Relaxed structures from a DFT study of these cases:
- a Ge dangling bond (backed by two Ge and one O) with B in place of the Ge near the interface of Al2O3 on Ge(001)
- a Ge dangling bond (backed by two Ge and one O) near the interface of Al2O3 on Ge(001)

They can include metastable forms and reference structures, such as a clean host or a free molecule. Learned potentials proposed many of the starting structures, and made any amorphous part.

A periodic cell (Al52BGe95H3O90), relaxed in HSE06:
241
Lattice="11.3521 0 0 0 11.3521 0 0.9681 0.4424 29.8057" pbc="T T T"
O 8.531 8.743 0.082
Ge 5.003 10.566 0.444
Ge 2.052 1.958 0.535
Ge 4.38 4.234 0.491
Ge 7.462 1.428 0.677
Ge 10.595 4.887 0.748
Ge 1.073 6.555 0.815
Ge 7.465 7.456 0.824
Ge 9.875 9.712 0.865
Ge 3.346 0.325 1.906
Ge 5.969 2.945 1.92
Ge 0.305 3.05 1.937
Ge 3.073 5.754 1.964
Ge 5.841 8.807 1.989
Ge 8.845 5.868 2.106
Ge 0.238 8.487 2.076
Ge 8.777 0.082 2.178
Ge 1.753 10.138 3.226
Ge 4.469 7.27 3.339
Ge 10.283 1.57 3.391
Ge 7.334 4.423 3.37
Ge 4.633 1.61 3.508
Ge 1.758 4.329 3.48
Ge 7.341 10.022 3.544
Ge 10.186 7.245 3.627
Ge 0.363 0.153 4.782
Ge 8.8 2.995 4.783
Ge 5.935 5.872 4.784
Ge 3.087 8.707 4.766
Ge 5.985 0.15 4.915
Ge 3.163 2.966 4.914
Ge 0.311 5.768 4.885
Ge 8.774 8.668 4.978
Ge 1.702 7.274 6.24
Ge 1.731 1.543 6.294
Ge 7.418 1.589 6.277
Ge 10.208 4.378 6.268
Ge 4.56 4.452 6.261
Ge 7.345 7.221 6.309
Ge 4.52 10.077 6.253
Ge 10.257 10.127 6.256
Ge 3.143 0.132 7.705
Ge 8.844 0.179 7.689
Ge 0.279 2.972 7.683
Ge 5.978 3.018 7.67
Ge 8.799 5.804 7.691
Ge 3.131 5.864 7.663
Ge 0.285 8.676 7.674
Ge 5.94 8.677 7.687
Ge 4.564 1.585 9.104
Ge 10.235 1.576 9.134
Ge 1.702 4.433 9.079
Ge 7.393 4.397 9.116
Ge 10.221 7.243 9.104
Ge 4.533 7.267 9.1
Ge 1.702 10.088 9.097
Ge 7.395 10.098 9.089
Ge 6.019 0.195 10.53
Ge 11.672 0.166 10.523
Ge 3.095 2.99 10.502
Ge 8.799 2.979 10.537
Ge 5.967 5.848 10.48
Ge 11.65 5.835 10.544
Ge 3.101 8.669 10.5
Ge 8.81 8.675 10.517
Ge 4.529 4.439 11.863
Ge 10.243 4.359 11.944
Ge 7.382 7.228 11.919
Ge 4.521 10.116 11.856
Ge 10.24 10.121 11.915
Ge 1.672 1.605 11.99
Ge 7.434 1.581 12.026
Ge 1.704 7.302 11.973
Ge 5.945 8.72 13.243
Ge 5.924 3.065 13.309
Ge 3.092 5.788 13.315
Ge 8.834 5.799 13.311
Ge 3.157 11.529 13.328
Ge 11.603 8.723 13.384
Ge 8.95 11.529 13.428
Ge 11.559 2.936 13.485
Ge 7.396 10.083 14.638
Ge 4.607 1.569 14.74
Ge 4.596 7.201 14.666
Ge 10.269 7.155 14.749
Ge 7.471 4.319 14.758
Ge 1.585 4.504 14.787
Ge 1.61 10.284 14.825
Ge 10.118 1.65 15.145
B 11.825 6.092 15.687
Ge 3.228 8.82 15.867
Ge 6.425 0.515 15.96
Ge 6.311 6.046 16.002
Ge 8.636 8.527 16.032
Ge 3.02 2.906 16.081
Ge 7.926 2.478 16.377
Ge 0.558 0.478 16.579
O 7.478 7.242 16.686
O 0.882 6.641 16.785
O 1.744 1.93 17.081
O 6.375 3.139 17.371
O 3.756 9.395 17.369
O 9.128 9.468 17.388
H 5.944 11.552 17.366
O 3.568 3.554 17.643
O 5.781 5.844 17.711
O 8.693 2.314 18.057
O 11.739 10.969 18.06
O 6.528 9.153 18.215
Al 5.233 4.213 18.39
Al 0.833 6.64 18.537
Al 6.607 7.343 18.539
Al 1.817 3.123 18.585
Al 4.85 9.227 18.695
O 1.63 5.027 18.833
Al 7.041 2.393 18.97
O 11.391 3.002 19.008
O 1.239 8.232 19.007
Al 8.368 9.343 18.992
O 5.796 1.23 19.194
Al 11.714 9.698 19.314
O 10.67 6.113 19.37
O 8.13 7.551 19.408
O 5.028 7.69 19.529
Al 9.846 2.185 19.555
O 6.576 3.921 19.728
O 4.347 4.769 19.819
O 10.084 9.107 19.825
O 4.483 10.389 19.955
Al 11.187 4.514 20.069
O 7.726 10.624 20.065
O 2.491 2.978 20.224
Al 6.054 11.287 20.239
O 8.093 1.855 20.346
Al 2.688 4.899 20.324
Al 9.764 7.389 20.341
O 10.257 0.661 20.563
O 9.754 3.685 20.711
O 1.368 10.621 20.663
Al 5.602 4.411 21.129
O 2.933 6.552 21.073
Al 3.106 10.451 21.092
Al 4.501 7.472 21.226
O 1.056 4.917 21.306
Al 8.558 11.633 21.361
Al 11.632 0.379 21.629
Al 8.377 3.083 21.613
O 5.645 6.121 21.665
O 11.162 7.337 21.714
O 8.765 6.953 21.836
Al 2.716 2.361 21.87
Al 1.385 6.567 21.931
O 3.448 0.625 22.017
O 3.515 8.959 21.998
O 6.269 11.507 22.008
O 4.549 3.287 22.059
O 6.246 8.498 22.109
O 0.971 1.838 22.312
O 7.236 4.192 22.33
Al 7.057 6.962 22.284
O 8.795 1.641 22.576
O 8.504 10.308 22.683
Al 4.903 0.571 23.066
Al 10.039 7.076 23.057
Al 6.763 9.844 23.113
O 11.283 10.843 23.144
O 2.565 3.211 23.494
O 1.704 6.671 23.59
Al 4.286 3.431 23.806
Al 3.858 9.034 23.756
O 5.109 10.348 23.865
Al 0.888 2.655 24.038
O 7.364 6.413 23.954
Al 9.768 10.219 23.967
Al 7.095 4.559 24.092
O 10.376 5.759 24.233
O 10.007 8.427 24.178
O 4.822 1.803 24.31
Al 8.862 1.806 24.287
O 10.293 2.864 24.414
O 4.427 7.569 24.399
O 5.289 4.743 24.526
O 7.367 2.737 24.553
O 2.592 9.991 24.635
Al 1.049 10.88 24.553
Al 12.12 5.896 24.729
O 7.129 9.088 24.838
O 1.311 1.202 25.045
O 9.034 11.536 24.986
O 0.865 4.208 25.176
Al 9.93 4.366 25.38
Al 4.893 6.311 25.445
Al 7.628 7.437 25.374
O 11.218 10.04 25.579
O 8.152 4.681 25.656
Al 10.711 8.23 25.936
Al 5.174 1.443 26.052
O 12.014 6.96 26.14
O 6.578 11.703 26.165
Al 7.305 3.206 26.307
Al 6.412 9.95 26.267
O 9.034 7.614 26.405
Al 3.241 10.126 26.361
O 3.714 0.563 26.458
O 6.332 6.855 26.477
Al 2.11 1.419 26.743
O 2.751 3.077 26.676
O 3.758 5.855 26.727
Al 8.396 11.643 26.713
O 5.673 2.94 26.817
O 8.521 2.112 26.871
Al 0.898 3.814 26.951
O 10.441 4.027 27.038
O 2.752 8.491 26.968
O 4.871 9.588 26.956
O 1.687 10.955 27.221
Al 2.136 6.82 27.27
O 7.906 9.94 27.318
Al 11.258 10.549 27.429
O 11.925 2.141 27.476
Al 3.428 4.339 27.629
O 10.697 8.886 27.647
O 9.975 11.714 27.574
Al 10.13 2.247 27.751
O 1.751 5.073 27.863
Al 8.97 8.645 27.932
Al 6.385 6.814 28.285
Al 3.873 8.603 28.432
O 6.233 5.189 28.9
O 7.992 7.456 28.908
H 5.529 10.511 28.901
O 2.58 1.351 29.023
O 2.543 7.307 28.975
Al 2.127 11.029 28.988
O 5.24 7.783 29.069
H 10.98 5.041 29.183
O 11.765 10.767 29.293
O 9.576 2.582 29.405
O 3.94 3.768 29.381
O 3.286 9.909 29.45
O 7.289 0.749 29.701

A periodic cell (Al52BGe95H3O90, charge -1, net moment 1 μB), relaxed in HSE06:
241
Lattice="11.3521 0 0 0 11.3521 0 0.9681 0.4424 29.8057" pbc="T T T"
O 8.538 8.753 0.076
Ge 5.011 10.58 0.448
Ge 2.058 1.965 0.535
Ge 4.387 4.243 0.492
Ge 7.469 1.438 0.679
Ge 10.602 4.901 0.75
Ge 1.08 6.567 0.816
Ge 7.472 7.468 0.826
Ge 9.882 9.724 0.863
Ge 3.353 0.339 1.909
Ge 5.976 2.957 1.921
Ge 0.311 3.061 1.936
Ge 3.08 5.765 1.965
Ge 5.848 8.82 1.99
Ge 8.85 5.881 2.107
Ge 0.244 8.501 2.076
Ge 8.784 0.093 2.179
Ge 1.756 10.154 3.227
Ge 4.475 7.285 3.34
Ge 10.287 1.584 3.393
Ge 7.338 4.438 3.372
Ge 4.638 1.625 3.51
Ge 1.762 4.341 3.48
Ge 7.347 10.036 3.546
Ge 10.19 7.261 3.626
Ge 0.368 0.17 4.785
Ge 8.804 3.011 4.784
Ge 5.94 5.888 4.787
Ge 3.092 8.722 4.765
Ge 5.99 0.166 4.917
Ge 3.168 2.982 4.916
Ge 0.316 5.784 4.884
Ge 8.78 8.683 4.98
Ge 1.704 7.292 6.238
Ge 1.735 1.561 6.297
Ge 7.421 1.606 6.278
Ge 10.211 4.398 6.267
Ge 4.562 4.47 6.263
Ge 7.348 7.238 6.313
Ge 4.522 10.095 6.254
Ge 10.261 10.144 6.259
Ge 3.147 0.152 7.709
Ge 8.845 0.196 7.689
Ge 0.283 2.996 7.684
Ge 5.98 3.035 7.673
Ge 8.805 5.824 7.695
Ge 3.129 5.884 7.663
Ge 0.291 8.694 7.677
Ge 5.942 8.697 7.689
Ge 4.566 1.606 9.112
Ge 10.237 1.598 9.127
Ge 7.392 4.418 9.117
Ge 1.704 4.455 9.087
Ge 4.527 7.29 9.097
Ge 10.227 7.263 9.108
Ge 1.707 10.107 9.101
Ge 7.396 10.119 9.092
Ge 6.015 0.21 10.537
Ge 11.676 0.194 10.516
Ge 3.095 3.01 10.512
Ge 8.799 2.995 10.533
Ge 5.957 5.869 10.472
Ge 3.107 8.693 10.51
Ge 8.809 8.694 10.517
Ge 11.658 5.863 10.552
Ge 10.243 4.378 11.935
Ge 4.522 4.471 11.87
Ge 7.357 7.261 11.908
Ge 4.526 10.136 11.876
Ge 10.243 10.151 11.901
Ge 1.682 1.613 11.999
Ge 7.432 1.602 12.026
Ge 1.71 7.329 11.988
Ge 5.926 3.092 13.307
Ge 3.13 5.845 13.341
Ge 8.8 5.814 13.271
Ge 5.927 8.722 13.271
Ge 11.628 8.796 13.378
Ge 3.144 11.525 13.354
Ge 8.95 11.549 13.423
Ge 11.565 2.957 13.475
Ge 10.252 7.202 14.64
Ge 7.396 10.102 14.633
Ge 4.604 1.591 14.728
Ge 4.522 7.323 14.74
Ge 7.459 4.354 14.766
Ge 1.588 4.545 14.759
Ge 1.712 10.212 14.88
Ge 10.145 1.649 15.136
B 11.651 6.011 15.64
Ge 6.427 0.542 15.945
Ge 6.266 6.095 15.963
Ge 8.644 8.529 16.009
Ge 3.01 2.931 16.063
Ge 2.925 8.54 16.215
Ge 7.959 2.484 16.352
Ge 0.599 0.447 16.526
O 7.474 7.256 16.671
O 11.74 6.356 16.87
O 1.738 1.945 17.063
O 6.382 3.14 17.374
O 9.162 9.431 17.388
O 3.812 9.498 17.36
H 5.957 11.569 17.351
O 3.567 3.566 17.634
O 5.791 5.848 17.696
O 11.727 10.981 18.036
O 8.706 2.317 18.054
O 6.569 9.165 18.228
Al 5.246 4.221 18.368
Al 0.746 6.579 18.538
Al 6.622 7.344 18.512
Al 1.819 3.119 18.571
Al 4.877 9.257 18.668
O 1.631 5.022 18.846
O 1.198 8.198 18.871
Al 7.048 2.394 18.953
O 11.402 2.991 19.034
Al 8.373 9.332 18.98
O 5.806 1.233 19.209
Al 11.709 9.68 19.249
O 8.133 7.539 19.417
Al 9.851 2.173 19.548
O 10.651 6.075 19.47
O 5.037 7.705 19.504
O 6.598 3.92 19.735
O 4.362 4.773 19.81
O 10.098 9.092 19.828
O 4.519 10.384 19.974
Al 11.196 4.479 20.12
O 7.748 10.614 20.072
O 2.506 2.972 20.212
Al 6.079 11.285 20.24
O 8.101 1.84 20.336
Al 2.701 4.895 20.312
Al 9.753 7.385 20.357
O 10.268 0.65 20.565
O 1.385 10.591 20.634
O 9.762 3.654 20.741
Al 5.61 4.416 21.117
O 2.931 6.555 21.055
Al 3.125 10.444 21.075
Al 4.502 7.471 21.188
O 1.083 4.891 21.336
Al 8.58 11.625 21.354
Al 11.654 0.353 21.607
Al 8.36 3.07 21.602
O 5.648 6.129 21.658
O 11.189 7.341 21.743
Al 2.724 2.357 21.857
Al 1.402 6.548 21.945
O 8.774 6.961 21.858
O 3.455 0.618 22.013
O 3.525 8.951 21.991
O 6.284 11.501 22.016
O 4.554 3.295 22.052
O 6.262 8.505 22.115
O 0.984 1.817 22.302
O 7.237 4.19 22.334
Al 7.059 6.967 22.286
O 8.784 1.634 22.573
O 8.523 10.305 22.686
Al 4.91 0.566 23.061
Al 10.054 7.079 23.067
Al 6.778 9.853 23.108
O 11.302 10.83 23.136
O 2.572 3.198 23.49
O 1.745 6.643 23.601
Al 3.876 9.029 23.746
Al 4.292 3.43 23.797
O 5.119 10.349 23.869
Al 0.897 2.644 24.026
O 7.362 6.411 23.959
Al 9.784 10.219 23.965
Al 7.102 4.557 24.091
O 10.391 5.76 24.239
O 10.017 8.428 24.189
O 4.834 1.804 24.302
Al 8.868 1.803 24.278
O 10.302 2.858 24.407
O 4.441 7.575 24.413
O 5.294 4.739 24.528
Al 1.065 10.875 24.545
O 7.376 2.734 24.557
O 2.605 9.986 24.629
Al 12.136 5.889 24.733
O 7.142 9.091 24.84
O 1.32 1.197 25.042
O 9.049 11.537 24.986
O 0.871 4.199 25.174
Al 9.944 4.359 25.375
Al 4.905 6.309 25.445
Al 7.636 7.439 25.374
O 11.235 10.04 25.578
O 8.165 4.678 25.654
Al 10.72 8.229 25.939
Al 5.186 1.444 26.043
O 12.025 6.96 26.14
O 6.59 11.704 26.16
Al 7.317 3.205 26.307
Al 6.422 9.952 26.264
O 3.726 0.563 26.449
O 9.042 7.615 26.41
Al 3.254 10.125 26.353
O 6.343 6.853 26.48
Al 2.122 1.417 26.737
O 2.761 3.076 26.675
O 3.769 5.854 26.729
Al 8.407 11.645 26.711
O 5.683 2.938 26.814
O 8.529 2.112 26.878
Al 0.909 3.809 26.949
O 10.451 4.022 27.035
O 2.764 8.491 26.964
O 4.882 9.591 26.957
O 1.703 10.956 27.22
Al 2.148 6.82 27.269
O 7.916 9.944 27.318
Al 11.273 10.551 27.426
O 11.936 2.137 27.474
Al 3.437 4.339 27.629
O 10.708 8.888 27.646
O 9.987 11.714 27.571
Al 10.141 2.246 27.752
O 1.759 5.073 27.857
Al 8.98 8.65 27.935
Al 6.396 6.817 28.286
Al 3.883 8.605 28.43
O 6.244 5.192 28.9
O 8 7.463 28.909
H 5.536 10.526 28.903
O 2.593 1.354 29.021
O 2.55 7.309 28.973
Al 2.139 11.033 28.988
O 5.249 7.786 29.066
H 10.993 5.06 29.182
O 11.776 10.773 29.289
O 9.588 2.584 29.404
O 3.948 3.775 29.377
O 3.296 9.91 29.447
O 7.296 0.76 29.699

A periodic cell (Al52BGe95H3O90, charge -2), relaxed in HSE06:
241
Lattice="11.3521 0 0 0 11.3521 0 0.9681 0.4424 29.8057" pbc="T T T"
O 8.544 8.761 0.073
Ge 2.068 1.972 0.539
Ge 4.394 4.247 0.489
Ge 5.024 10.587 0.457
Ge 7.481 1.444 0.684
Ge 10.615 4.91 0.758
Ge 1.093 6.575 0.816
Ge 7.482 7.476 0.83
Ge 9.89 9.73 0.862
Ge 3.366 0.349 1.914
Ge 5.989 2.967 1.921
Ge 0.326 3.07 1.942
Ge 3.094 5.775 1.964
Ge 5.864 8.83 1.999
Ge 8.864 5.892 2.112
Ge 0.258 8.512 2.075
Ge 8.8 0.101 2.182
Ge 1.77 10.165 3.231
Ge 4.491 7.293 3.344
Ge 10.304 1.594 3.398
Ge 7.352 4.448 3.375
Ge 4.655 1.636 3.514
Ge 1.78 4.353 3.484
Ge 10.208 7.273 3.63
Ge 7.365 10.047 3.553
Ge 0.386 0.182 4.791
Ge 8.821 3.023 4.787
Ge 5.958 5.899 4.793
Ge 3.109 8.734 4.766
Ge 6.009 0.178 4.922
Ge 3.188 2.996 4.921
Ge 0.336 5.799 4.889
Ge 8.801 8.696 4.987
Ge 1.727 7.307 6.244
Ge 1.754 1.575 6.302
Ge 7.441 1.62 6.284
Ge 10.23 4.412 6.27
Ge 4.582 4.484 6.271
Ge 7.368 7.251 6.318
Ge 4.539 10.107 6.257
Ge 10.282 10.158 6.267
Ge 3.169 0.168 7.714
Ge 8.867 0.213 7.697
Ge 0.305 3.016 7.689
Ge 6.001 3.05 7.679
Ge 8.827 5.839 7.702
Ge 3.151 5.899 7.673
Ge 0.316 8.71 7.682
Ge 5.962 8.712 7.693
Ge 4.586 1.623 9.12
Ge 10.259 1.62 9.133
Ge 7.413 4.434 9.124
Ge 1.726 4.471 9.098
Ge 4.552 7.306 9.107
Ge 10.257 7.278 9.112
Ge 1.73 10.125 9.11
Ge 7.418 10.134 9.097
Ge 0.348 0.221 10.522
Ge 6.033 0.224 10.541
Ge 3.118 3.026 10.525
Ge 8.824 3.017 10.544
Ge 5.984 5.886 10.485
Ge 3.133 8.713 10.519
Ge 8.836 8.707 10.516
Ge 11.687 5.884 10.564
Ge 10.269 4.402 11.948
Ge 4.537 4.499 11.884
Ge 7.393 7.28 11.916
Ge 4.554 10.153 11.89
Ge 10.269 10.169 11.896
Ge 1.71 1.626 12.019
Ge 7.45 1.619 12.029
Ge 1.738 7.349 12.001
Ge 5.951 3.117 13.31
Ge 8.836 5.842 13.294
Ge 5.938 8.709 13.275
Ge 8.97 0.209 13.419
Ge 3.188 5.904 13.367
Ge 11.689 8.861 13.377
Ge 3.146 11.514 13.38
Ge 11.595 2.986 13.489
Ge 10.31 7.27 14.623
Ge 7.408 10.114 14.616
Ge 4.613 1.613 14.715
Ge 7.471 4.383 14.782
Ge 1.618 4.601 14.758
Ge 4.483 7.45 14.809
Ge 1.859 10.106 14.957
Ge 10.188 1.634 15.133
B 11.576 5.965 15.659
Ge 6.44 0.561 15.923
Ge 6.247 6.145 15.925
Ge 8.655 8.541 16
Ge 3.012 2.952 16.054
Ge 8.002 2.483 16.329
Ge 0.66 0.404 16.487
Ge 2.697 8.258 16.48
O 7.494 7.259 16.661
O 11.373 6.035 16.928
O 1.738 1.958 17.052
H 5.963 11.552 17.318
O 6.378 3.143 17.373
O 9.15 9.433 17.399
O 3.652 9.369 17.48
O 3.567 3.579 17.63
O 5.794 5.855 17.675
O 11.704 10.983 18.02
O 8.703 2.311 18.052
O 6.535 9.155 18.211
Al 5.245 4.231 18.344
Al 0.63 6.505 18.475
Al 6.614 7.335 18.492
Al 1.804 3.117 18.553
Al 4.841 9.224 18.67
O 1.611 5.019 18.829
O 1.054 8.14 18.786
Al 7.033 2.39 18.932
Al 8.342 9.324 18.974
O 11.394 2.976 19.051
O 5.782 1.242 19.216
Al 11.656 9.662 19.204
O 8.112 7.536 19.421
Al 9.84 2.157 19.539
O 10.607 6.039 19.528
O 5.054 7.685 19.526
O 6.607 3.914 19.747
O 4.362 4.776 19.799
O 10.062 9.097 19.847
O 4.513 10.369 19.977
Al 11.177 4.451 20.145
O 7.72 10.602 20.069
O 2.502 2.975 20.197
Al 6.057 11.281 20.227
O 8.085 1.817 20.318
Al 2.691 4.903 20.281
Al 9.73 7.383 20.36
O 10.253 0.634 20.563
O 1.37 10.563 20.616
O 9.749 3.622 20.756
O 2.917 6.557 21.041
Al 5.595 4.412 21.106
Al 3.11 10.432 21.06
Al 4.494 7.458 21.189
O 1.082 4.877 21.337
Al 8.564 11.615 21.337
Al 11.647 0.331 21.588
Al 8.321 3.056 21.577
O 5.628 6.114 21.682
Al 2.715 2.355 21.837
O 11.184 7.345 21.756
Al 1.392 6.538 21.936
O 8.759 6.962 21.869
O 3.438 0.609 22.003
O 4.544 3.285 22.043
O 3.513 8.944 21.992
O 6.266 11.488 22.012
O 6.245 8.493 22.13
O 0.975 1.802 22.287
O 7.226 4.182 22.342
Al 7.044 6.957 22.292
O 8.747 1.624 22.562
O 8.509 10.3 22.681
Al 4.892 0.559 23.05
Al 10.046 7.079 23.067
Al 6.764 9.854 23.1
O 11.292 10.821 23.129
O 2.562 3.188 23.479
O 1.749 6.624 23.593
Al 3.87 9.024 23.74
Al 4.281 3.426 23.784
O 5.108 10.348 23.873
Al 0.887 2.634 24.007
O 7.349 6.404 23.967
Al 9.771 10.216 23.954
Al 7.093 4.548 24.092
O 10.385 5.758 24.239
O 10.005 8.427 24.192
O 4.826 1.8 24.292
Al 8.856 1.797 24.259
O 10.293 2.848 24.394
O 4.432 7.575 24.421
O 5.283 4.73 24.528
Al 1.058 10.868 24.533
O 7.368 2.723 24.566
O 2.598 9.982 24.625
Al 12.132 5.883 24.726
O 7.136 9.091 24.84
O 1.313 1.191 25.03
O 9.046 11.536 24.981
O 0.86 4.191 25.163
Al 9.941 4.35 25.365
Al 4.904 6.304 25.442
Al 7.633 7.44 25.373
O 11.237 10.036 25.578
O 8.163 4.669 25.652
Al 10.717 8.228 25.936
Al 5.185 1.444 26.03
O 12.024 6.957 26.132
O 6.587 11.704 26.157
Al 7.314 3.199 26.311
Al 6.419 9.952 26.261
Al 3.251 10.123 26.346
O 3.724 0.564 26.437
O 9.038 7.615 26.412
O 6.342 6.851 26.48
Al 2.119 1.415 26.72
O 2.758 3.074 26.665
O 3.769 5.851 26.727
Al 8.406 11.645 26.708
O 5.678 2.935 26.812
O 8.52 2.108 26.896
Al 0.907 3.804 26.939
O 10.448 4.014 27.026
O 2.761 8.49 26.957
O 4.879 9.593 26.955
O 1.706 10.958 27.215
Al 2.148 6.818 27.263
O 7.914 9.945 27.317
Al 11.276 10.548 27.421
O 11.937 2.132 27.465
Al 3.435 4.334 27.623
O 10.708 8.886 27.643
O 9.989 11.711 27.562
Al 10.141 2.242 27.75
O 1.756 5.069 27.846
Al 8.98 8.654 27.936
Al 6.4 6.819 28.286
Al 3.883 8.606 28.422
O 6.256 5.194 28.898
O 8.002 7.469 28.912
H 5.545 10.528 28.916
O 2.595 1.361 29.027
O 2.553 7.308 28.966
Al 2.143 11.041 28.984
O 5.248 7.786 29.058
H 11.009 5.067 29.189
O 11.78 10.775 29.281
O 9.604 2.582 29.406
O 3.953 3.782 29.369
O 3.296 9.913 29.436
O 7.309 0.765 29.701
